Relaxed surfaces of La3Zn3Ge2SbO14 (P3)

Miller indices refer to the conventional cell with roughly a = 8.3 Å, c = 5.2 Å. A slab's termination, or an adsorbate's site, needn't be the most stable one. Unless it was free, the lattice is the bulk crystal's, which may come from another functional.

A (10-10) slab (4 Ge, 6 La, 28 O, 2 Sb and 6 Zn atoms), relaxed in r2SCAN with the first 20 atoms held:
46
Lattice="5.2113 0 0 0 8.3318 0 0 0 30.3698" pbc="T T F"
O 1.145 2.665 12.409
O 3.416 7.822 12.569
O 1.145 5.52 12.665
O 4.094 4.44 13.321
Zn 2.659 3.187 13.456
O 1.002 0 14.118
Ge 2.766 0 14.118
O 3.416 1.597 14.451
La 0.136 5.882 14.799
O 1.55 3.738 15.036
O 3.416 7.245 15.334
La 0.136 1.815 15.899
Ge 2.393 4.166 16.523
O 4.13 4.166 16.523
O 1.55 5.668 16.896
Zn 2.659 7.312 17.209
O 1.145 0.148 17.28
O 1.55 3.092 17.637
O 4.094 1.256 17.887
O 4.094 6.802 18.362
O 2.003 7.152 7.868
La 0.139 6.13 8.84
Ge 2.46 8.183 9.2
O 1.718 1.398 9.471
O 4.173 8.092 9.522
O 1.141 4.307 10.077
Zn 2.434 2.937 10.314
O 1.499 7.279 10.456
O 4.08 5.427 10.708
O 4.087 2.645 11.144
La 0.112 0.6 11.565
Sb 0.011 4.178 11.725
Zn 2.643 6.199 11.695
Sb 0.05 0.004 18.92
Zn 2.66 1.992 18.911
La 0.105 4.799 18.915
O 1.157 6.859 19.629
O 1.162 1.311 19.88
O 3.677 3.34 19.972
Zn 2.857 7.12 20.405
O 4.076 0.258 20.521
O 1.056 3.991 20.987
Ge 2.764 4.094 21.361
O 3.459 5.665 21.435
La 5.117 2.051 21.712
O 3.155 2.905 22.581

A (02-21) slab (8 Ge, 12 La, 56 O, 4 Sb and 12 Zn atoms), relaxed in r2SCAN with the first 37 atoms held:
92
Lattice="8.3318 0 0 -4.1659 12.6765 0 0 0 27.334" pbc="T T F"
La 1.815 2.672 11.821
O 5.668 4.403 11.806
Ge 4.166 12.213 11.817
O 1.597 0.26 11.913
O -1.53 7.328 12.049
O 1.354 10.052 12.088
Zn -1.02 5.492 12.18
Sb 0 8.597 12.238
La 4.801 8.648 12.344
O -1.501 9.907 12.298
Zn -0.979 11.748 12.3
O 1.256 7.058 12.44
Ge 4.166 4.883 12.593
La 5.882 2.046 12.726
O 4.44 0.175 13.228
O 3.738 3.343 13.336
O 3.656 11.865 13.46
O 4.166 6.311 13.581
O 0 2.371 13.779
Zn 1.999 10.742 13.753
O -1.087 5.047 14.153
O 0.148 8.572 14.226
O 3.092 9.109 14.163
Ge 0 3.821 14.783
La 1.815 6.957 14.787
O -2.664 8.687 14.772
O 1.597 4.545 14.879
O -1.53 11.613 15.016
O 5.52 1.66 15.055
Zn -1.02 9.777 15.147
Sb 4.166 0.205 15.205
La 0.635 0.256 15.31
O 2.665 1.515 15.265
Zn 3.187 3.356 15.266
O 1.256 11.343 15.406
Ge 4.166 9.168 15.559
La 5.882 6.33 15.692
O 3.113 0.493 8.025
O 3.518 9.418 8.229
Zn 1.56 1.475 8.372
O 4.118 6.288 8.354
O 0.321 0.074 8.526
O 6.959 2.995 8.859
Ge 4.176 7.926 8.891
O 1.558 12.526 8.944
La -2.6 10.93 8.959
Zn 7.165 1.086 9.198
O 0.955 5.926 9.155
O -2.494 8.516 9.192
O 1.494 3.111 9.252
Ge 4.148 0.422 9.443
Sb -0.06 4.333 9.406
La 4.696 4.324 9.367
O -1.633 5.521 9.373
Zn -1.03 7.306 9.617
La 1.883 10.235 9.796
O 0.265 8.545 10.242
O -0.618 11.621 10.226
O 4.141 1.916 10.4
O 3.371 7.923 10.498
Zn 1.983 6.525 10.713
O 4.176 10.755 10.838
O 7.306 0.823 11.196
O 3.087 4.867 11.167
O 0.062 4.133 11.323
O 4.237 4.705 15.99
O -0.613 3.544 16.396
O -0.007 6.643 16.443
O 3.762 7.657 16.356
O 4.183 10.693 16.414
Zn 6.197 2.319 16.807
O 7.371 0.741 17.057
O 4.309 0.148 17.189
O -1.273 9.144 17.266
O 1.477 8.86 17.54
O 2.43 3.455 17.732
Ge -0.027 7.939 17.701
La 1.999 11.215 17.709
Zn 3.155 1.627 17.799
Sb 4.089 4.563 17.929
O 1.592 0.404 17.97
O 5.728 5.579 17.978
O 4.904 2.797 18.172
La 0.354 4.733 18.34
Zn 3.061 7.767 18.304
Ge 0.002 0.96 18.586
O 2.809 5.885 18.578
La -2.822 10.559 18.606
O 3.891 9.334 18.927
O -0.027 6.967 19.12
O -0.098 2.548 19.201
O 3.631 12.117 19.304
